Relaxed structures from a DFT study of HCl adsorbed on bare Si0.5Ge0.5(100), with buckled dimers (p(2×2))

They can include metastable forms and reference structures, such as a clean host or a free molecule. Learned potentials proposed many of the starting structures, and made any amorphous part.

A slab (ClGe28H17Si28), relaxed in r2SCAN+rVV10 with the first 32 atoms held:
74
Lattice="11.0667 0 0 0 11.0667 0 0 0 27" pbc="T T F"
H 3.598 0.842 5.015
H 9.121 0.841 5.006
H 4.704 1.916 5.021
H 10.257 1.954 5.036
H 0.807 3.582 5.037
H 6.372 3.599 5.017
H 1.93 4.685 5.029
H 7.483 4.721 5.046
H 9.133 6.326 5.044
H 3.584 6.371 5
H 4.724 7.489 5.036
H 10.237 7.505 5.044
H 0.831 9.102 5.049
H 6.342 9.119 5.042
H 1.928 10.234 5.017
H 7.467 10.225 5.018
Ge 2.767 0 5.959
Ge 8.3 0 5.959
Si 0 2.767 5.959
Ge 5.533 2.767 5.959
Ge 2.767 5.533 5.959
Si 8.3 5.533 5.959
Si 0 8.3 5.959
Si 5.533 8.3 5.959
Si 1.383 1.383 7.343
Ge 6.917 1.383 7.343
Si 4.15 4.15 7.343
Ge 9.683 4.15 7.343
Si 1.383 6.917 7.343
Si 6.917 6.917 7.343
Ge 4.15 9.683 7.343
Ge 9.683 9.683 7.343
Si 2.711 2.826 8.671
Si 0.034 5.523 8.703
Ge 5.545 5.512 8.726
Ge 2.77 8.264 8.737
Si 8.244 8.322 8.689
Si 5.546 11.054 8.714
Ge 0.013 0.029 8.767
Ge 8.348 2.719 8.788
Ge 4.068 1.362 9.968
Ge 9.626 6.897 9.982
Si 6.939 4.12 10.071
Si 1.355 4.151 10.133
Si 1.393 9.649 10.062
Si 9.738 1.387 10.232
Ge 4.192 6.917 10.212
Ge 6.906 9.697 10.18
Ge 5.5 2.729 11.384
Si 8.255 5.523 11.383
Ge 11.004 8.309 11.392
Si 2.739 11.039 11.362
Si 0.037 2.786 11.573
Ge 2.701 5.554 11.596
Si 5.55 8.315 11.632
Ge 8.389 11.045 11.656
Si 1.411 1.275 12.807
Si 4.054 9.721 12.845
Ge 4.173 4.139 12.946
Ge 9.641 4.235 12.885
Si 7.073 6.969 12.886
Ge 7.057 1.562 13.007
Ge 1.467 7.145 13.021
Si 9.75 9.555 12.973
Si 5.007 0.604 13.612
Si 10.41 6.358 13.645
Si 6.296 4.925 13.656
Ge 3.236 2.192 14.086
Si 0.528 10.552 14.065
Ge 8.72 7.903 14.486
Ge 2.402 8.912 14.537
Ge 7.943 3.338 14.551
H 2.981 2.391 15.582
Cl 10.967 0.239 15.918

A slab (ClGe28H17Si28), relaxed in r2SCAN+rVV10 with the first 32 atoms held:
74
Lattice="11.0667 0 0 0 11.0667 0 0 0 27" pbc="T T F"
H 3.598 0.842 5.015
H 9.121 0.841 5.006
H 4.704 1.916 5.021
H 10.257 1.954 5.036
H 0.807 3.582 5.037
H 6.372 3.599 5.017
H 1.93 4.685 5.029
H 7.483 4.721 5.046
H 9.133 6.326 5.044
H 3.584 6.371 5
H 4.724 7.489 5.036
H 10.237 7.505 5.044
H 0.831 9.102 5.049
H 6.342 9.119 5.042
H 1.928 10.234 5.017
H 7.467 10.225 5.018
Ge 2.767 0 5.959
Ge 8.3 0 5.959
Si 0 2.767 5.959
Ge 5.533 2.767 5.959
Ge 2.767 5.533 5.959
Si 8.3 5.533 5.959
Si 0 8.3 5.959
Si 5.533 8.3 5.959
Si 1.383 1.383 7.343
Ge 6.917 1.383 7.343
Si 4.15 4.15 7.343
Ge 9.683 4.15 7.343
Si 1.383 6.917 7.343
Si 6.917 6.917 7.343
Ge 4.15 9.683 7.343
Ge 9.683 9.683 7.343
Si 2.712 2.817 8.668
Si 0.046 5.527 8.703
Ge 5.551 5.52 8.724
Ge 2.769 8.257 8.74
Si 8.243 8.324 8.687
Si 5.535 11.063 8.721
Ge 0 0.039 8.761
Ge 8.347 2.719 8.789
Ge 4.125 1.44 9.996
Ge 9.658 6.932 9.983
Si 1.445 9.723 10.036
Si 1.346 4.126 10.121
Si 6.975 4.163 10.062
Si 9.715 1.367 10.244
Ge 4.177 6.894 10.224
Ge 6.884 9.677 10.17
Si 2.8 0.002 11.36
Ge 5.596 2.786 11.41
Si 8.307 5.561 11.38
Ge 0.022 8.364 11.367
Si 0.033 2.753 11.568
Ge 2.757 5.427 11.595
Si 5.544 8.284 11.638
Ge 8.301 11.058 11.66
Si 1.489 1.337 12.832
Si 4.127 9.784 12.825
Ge 9.562 4.101 12.906
Ge 1.335 6.925 12.915
Si 6.999 6.852 12.87
Ge 6.857 1.469 13.007
Ge 4.054 3.921 13.049
Si 9.581 9.476 12.96
Si 6.17 4.786 13.624
Si 0.509 10.445 13.574
Si 10.283 6.208 13.672
Si 4.958 0.498 14.113
Ge 2.287 8.856 14.062
Ge 7.831 3.223 14.528
Ge 8.627 7.801 14.494
Ge 3.106 2.152 14.56
H 2.513 8.646 15.562
Cl 5.584 10.815 15.966

A slab (ClGe28H17Si28), relaxed in r2SCAN+rVV10 with the first 32 atoms held:
74
Lattice="11.0667 0 0 0 11.0667 0 0 0 27" pbc="T T F"
H 3.598 0.842 5.015
H 9.121 0.841 5.006
H 4.704 1.916 5.021
H 10.257 1.954 5.036
H 0.807 3.582 5.037
H 6.372 3.599 5.017
H 1.93 4.685 5.029
H 7.483 4.721 5.046
H 9.133 6.326 5.044
H 3.584 6.371 5
H 4.724 7.489 5.036
H 10.237 7.505 5.044
H 0.831 9.102 5.049
H 6.342 9.119 5.042
H 1.928 10.234 5.017
H 7.467 10.225 5.018
Ge 2.767 0 5.959
Ge 8.3 0 5.959
Si 0 2.767 5.959
Ge 5.533 2.767 5.959
Ge 2.767 5.533 5.959
Si 8.3 5.533 5.959
Si 0 8.3 5.959
Si 5.533 8.3 5.959
Si 1.383 1.383 7.343
Ge 6.917 1.383 7.343
Si 4.15 4.15 7.343
Ge 9.683 4.15 7.343
Si 1.383 6.917 7.343
Si 6.917 6.917 7.343
Ge 4.15 9.683 7.343
Ge 9.683 9.683 7.343
Si 2.709 2.827 8.672
Si 0.045 5.521 8.702
Ge 5.542 5.521 8.72
Ge 2.769 8.254 8.743
Si 8.242 8.323 8.684
Si 5.538 11.063 8.717
Ge 0.009 0.033 8.764
Ge 8.35 2.719 8.79
Ge 4.104 1.419 9.982
Ge 9.653 6.921 9.968
Si 1.349 4.137 10.143
Si 6.96 4.156 10.051
Si 1.429 9.694 10.051
Si 9.739 1.383 10.242
Ge 4.168 6.884 10.232
Ge 6.886 9.679 10.17
Ge 5.559 2.786 11.391
Si 8.291 5.552 11.35
Ge -0.001 8.322 11.378
Si 2.783 11.063 11.361
Si 0.05 2.76 11.598
Ge 2.724 5.463 11.644
Si 5.528 8.295 11.627
Ge 8.345 11.05 11.634
Si 7.002 6.87 12.837
Si 4.032 9.704 12.832
Si 1.505 1.32 12.865
Ge 9.587 4.183 12.889
Ge 6.953 1.515 12.966
Ge 1.412 7.058 13.015
Si 9.65 9.518 12.96
Ge 4.068 3.943 13.06
Si 6.185 4.816 13.633
Si 0.658 10.344 13.603
Si 10.355 6.282 13.706
Si 4.926 0.57 13.765
Ge 8.62 7.85 14.442
Ge 7.869 3.272 14.527
Ge 2.388 8.846 14.482
Ge 3.149 2.139 14.582
H 6.886 9.579 15.439
Cl 6.004 10.396 15.976

A slab (ClGe28H17Si28), relaxed in r2SCAN+rVV10 with the first 32 atoms held:
74
Lattice="11.0667 0 0 0 11.0667 0 0 0 27" pbc="T T F"
H 3.598 0.842 5.015
H 9.121 0.841 5.006
H 4.704 1.916 5.021
H 10.257 1.954 5.036
H 0.807 3.582 5.037
H 6.372 3.599 5.017
H 1.93 4.685 5.029
H 7.483 4.721 5.046
H 9.133 6.326 5.044
H 3.584 6.371 5
H 4.724 7.489 5.036
H 10.237 7.505 5.044
H 0.831 9.102 5.049
H 6.342 9.119 5.042
H 1.928 10.234 5.017
H 7.467 10.225 5.018
Ge 2.767 0 5.959
Ge 8.3 0 5.959
Si 0 2.767 5.959
Ge 5.533 2.767 5.959
Ge 2.767 5.533 5.959
Si 8.3 5.533 5.959
Si 0 8.3 5.959
Si 5.533 8.3 5.959
Si 1.383 1.383 7.343
Ge 6.917 1.383 7.343
Si 4.15 4.15 7.343
Ge 9.683 4.15 7.343
Si 1.383 6.917 7.343
Si 6.917 6.917 7.343
Ge 4.15 9.683 7.343
Ge 9.683 9.683 7.343
Si 2.712 2.829 8.674
Si 0.043 5.521 8.7
Ge 5.542 5.52 8.723
Ge 2.773 8.254 8.741
Si 8.242 8.323 8.688
Si 5.538 11.059 8.718
Ge 0.009 0.029 8.764
Ge 8.349 2.718 8.786
Ge 4.087 1.394 9.983
Ge 9.641 6.904 9.97
Si 1.411 9.669 10.048
Si 6.947 4.136 10.053
Si 1.362 4.156 10.141
Si 9.735 1.383 10.235
Ge 4.186 6.905 10.233
Ge 6.883 9.68 10.179
Ge 5.531 2.771 11.395
Si 8.27 5.538 11.352
Ge 11.04 8.309 11.377
Si 2.755 11.045 11.36
Si 0.05 2.773 11.566
Ge 2.732 5.512 11.64
Ge 8.345 11.05 11.638
Si 5.533 8.307 11.659
Si 1.503 1.35 12.822
Ge 9.628 4.211 12.855
Si 7.041 6.892 12.871
Si 9.665 9.512 12.938
Si 4.04 9.742 12.871
Ge 6.977 1.515 13.008
Ge 4.094 4 13.043
Ge 1.45 7.114 13.029
Si 4.847 0.712 13.639
Si 6.216 4.85 13.68
Si 10.392 6.32 13.652
Si 0.583 10.464 13.718
Ge 3.118 2.209 14.515
Ge 7.934 3.292 14.506
Ge 8.683 7.852 14.479
Ge 2.37 8.915 14.545
H 9.758 1.403 15.469
Cl 10.611 0.563 15.992

A slab (ClGe28H17Si28), relaxed in r2SCAN+rVV10 with the first 32 atoms held:
74
Lattice="11.0667 0 0 0 11.0667 0 0 0 27" pbc="T T F"
H 3.598 0.842 5.015
H 9.121 0.841 5.006
H 4.704 1.916 5.021
H 10.257 1.954 5.036
H 0.807 3.582 5.037
H 6.372 3.599 5.017
H 1.93 4.685 5.029
H 7.483 4.721 5.046
H 9.133 6.326 5.044
H 3.584 6.371 5
H 4.724 7.489 5.036
H 10.237 7.505 5.044
H 0.831 9.102 5.049
H 6.342 9.119 5.042
H 1.928 10.234 5.017
H 7.467 10.225 5.018
Ge 2.767 0 5.959
Ge 8.3 0 5.959
Si 0 2.767 5.959
Ge 5.533 2.767 5.959
Ge 2.767 5.533 5.959
Si 8.3 5.533 5.959
Si 0 8.3 5.959
Si 5.533 8.3 5.959
Si 1.383 1.383 7.343
Ge 6.917 1.383 7.343
Si 4.15 4.15 7.343
Ge 9.683 4.15 7.343
Si 1.383 6.917 7.343
Si 6.917 6.917 7.343
Ge 4.15 9.683 7.343
Ge 9.683 9.683 7.343
Si 2.709 2.827 8.673
Si 0.04 5.524 8.704
Ge 5.547 5.515 8.723
Ge 2.771 8.255 8.738
Si 8.243 8.326 8.688
Si 5.541 11.059 8.716
Ge 0.004 0.034 8.764
Ge 8.35 2.717 8.788
Ge 4.094 1.398 9.977
Ge 9.633 6.907 9.977
Si 1.412 9.677 10.042
Si 1.345 4.14 10.139
Si 6.95 4.132 10.059
Si 9.733 1.384 10.245
Ge 4.187 6.904 10.223
Ge 6.9 9.697 10.179
Si 2.759 11.05 11.35
Ge 5.525 2.766 11.395
Si 8.267 5.539 11.362
Ge 11.049 8.32 11.381
Si 0.035 2.767 11.593
Ge 2.731 5.488 11.608
Si 5.549 8.312 11.63
Ge 8.349 0.002 11.671
Si 4.076 9.752 12.827
Si 1.502 1.336 12.85
Ge 9.597 4.203 12.892
Si 7.029 6.9 12.851
Ge 6.987 1.557 13.044
Ge 4.088 3.99 12.999
Ge 1.439 7.064 12.99
Si 9.658 9.514 12.994
Si 4.862 0.723 13.636
Si 0.661 10.367 13.634
Si 6.139 4.925 13.725
Si 10.376 6.309 13.661
Ge 2.42 8.86 14.438
Ge 3.135 2.22 14.52
Ge 8.656 7.833 14.49
Ge 7.879 3.351 14.587
H 3.961 7.274 15.543
Cl 4.838 6.437 16.062

A slab (ClGe28H17Si28), relaxed in r2SCAN+rVV10 with the first 32 atoms held:
74
Lattice="11.0667 0 0 0 11.0667 0 0 0 27" pbc="T T F"
H 3.598 0.842 5.015
H 9.121 0.841 5.006
H 4.704 1.916 5.021
H 10.257 1.954 5.036
H 0.807 3.582 5.037
H 6.372 3.599 5.017
H 1.93 4.685 5.029
H 7.483 4.721 5.046
H 9.133 6.326 5.044
H 3.584 6.371 5
H 4.724 7.489 5.036
H 10.237 7.505 5.044
H 0.831 9.102 5.049
H 6.342 9.119 5.042
H 1.928 10.234 5.017
H 7.467 10.225 5.018
Ge 2.767 0 5.959
Ge 8.3 0 5.959
Si 0 2.767 5.959
Ge 5.533 2.767 5.959
Ge 2.767 5.533 5.959
Si 8.3 5.533 5.959
Si 0 8.3 5.959
Si 5.533 8.3 5.959
Si 1.383 1.383 7.343
Ge 6.917 1.383 7.343
Si 4.15 4.15 7.343
Ge 9.683 4.15 7.343
Si 1.383 6.917 7.343
Si 6.917 6.917 7.343
Ge 4.15 9.683 7.343
Ge 9.683 9.683 7.343
Si 2.711 2.827 8.67
Si 0.04 5.526 8.702
Ge 5.545 5.518 8.724
Ge 2.772 8.255 8.741
Si 8.242 8.325 8.686
Si 5.541 11.06 8.718
Ge 0.006 0.033 8.763
Ge 8.348 2.715 8.789
Ge 4.1 1.408 9.978
Ge 9.645 6.923 9.975
Si 1.42 9.685 10.044
Si 1.349 4.141 10.134
Si 6.96 4.145 10.057
Si 9.725 1.371 10.242
Ge 4.188 6.903 10.23
Ge 6.888 9.682 10.179
Ge 5.545 2.772 11.398
Si 8.285 5.545 11.357
Ge 0 8.325 11.383
Si 2.773 11.056 11.352
Si 0.034 2.761 11.57
Ge 2.727 5.492 11.613
Si 5.545 8.304 11.652
Ge 8.344 11.036 11.665
Si 1.47 1.317 12.823
Ge 9.602 4.186 12.861
Si 7.03 6.877 12.87
Si 4.044 9.727 12.857
Ge 6.977 1.519 13.033
Ge 4.075 3.996 13.022
Ge 1.434 7.075 12.984
Si 9.643 9.485 12.997
Si 6.197 4.833 13.648
Si 0.644 10.341 13.606
Si 4.856 0.684 13.664
Si 10.418 6.244 13.71
Ge 3.108 2.192 14.473
Ge 7.907 3.307 14.543
Ge 8.676 7.794 14.518
Ge 2.384 8.851 14.493
H 1.639 3.734 15.626
Cl 0.788 4.611 16.117

A slab (ClGe28H17Si28), relaxed in r2SCAN+rVV10 with the first 32 atoms held:
74
Lattice="11.0667 0 0 0 11.0667 0 0 0 27" pbc="T T F"
H 3.598 0.842 5.015
H 9.121 0.841 5.006
H 4.704 1.916 5.021
H 10.257 1.954 5.036
H 0.807 3.582 5.037
H 6.372 3.599 5.017
H 1.93 4.685 5.029
H 7.483 4.721 5.046
H 9.133 6.326 5.044
H 3.584 6.371 5
H 4.724 7.489 5.036
H 10.237 7.505 5.044
H 0.831 9.102 5.049
H 6.342 9.119 5.042
H 1.928 10.234 5.017
H 7.467 10.225 5.018
Ge 2.767 0 5.959
Ge 8.3 0 5.959
Si 0 2.767 5.959
Ge 5.533 2.767 5.959
Ge 2.767 5.533 5.959
Si 8.3 5.533 5.959
Si 0 8.3 5.959
Si 5.533 8.3 5.959
Si 1.383 1.383 7.343
Ge 6.917 1.383 7.343
Si 4.15 4.15 7.343
Ge 9.683 4.15 7.343
Si 1.383 6.917 7.343
Si 6.917 6.917 7.343
Ge 4.15 9.683 7.343
Ge 9.683 9.683 7.343
Si 2.711 2.826 8.674
Si 0.047 5.519 8.7
Ge 5.55 5.516 8.726
Ge 2.77 8.256 8.742
Si 8.242 8.324 8.686
Si 5.532 11.059 8.717
Ge 0.006 0.026 8.766
Ge 8.348 2.728 8.783
Ge 4.077 1.385 9.986
Ge 9.615 6.875 9.964
Si 6.929 4.11 10.069
Si 1.368 4.158 10.142
Si 1.401 9.66 10.062
Si 9.741 1.399 10.221
Ge 4.191 6.91 10.221
Ge 6.895 9.694 10.172
Ge 5.484 2.766 11.404
Si 8.247 5.531 11.361
Ge 11.016 8.278 11.372
Si 2.739 11.037 11.384
Ge 8.315 0.055 11.624
Si 0.05 2.778 11.568
Ge 2.777 5.483 11.629
Si 5.535 8.331 11.638
Si 6.948 6.835 12.832
Si 1.537 1.423 12.869
Ge 9.6 4.179 12.864
Si 9.738 9.665 12.895
Si 4.078 9.769 12.864
Ge 6.993 1.592 13.039
Ge 4.196 4.041 13.018
Ge 1.52 7.113 12.986
Si 4.873 0.758 13.625
Si 10.542 6.189 13.633
Si 0.749 10.449 13.613
Si 6.094 5.044 14.112
Ge 8.781 7.806 14.065
Ge 3.182 2.285 14.514
Ge 2.428 8.897 14.503
Ge 7.912 3.346 14.59
H 8.525 8.036 15.557
Cl 5.488 5.808 15.968
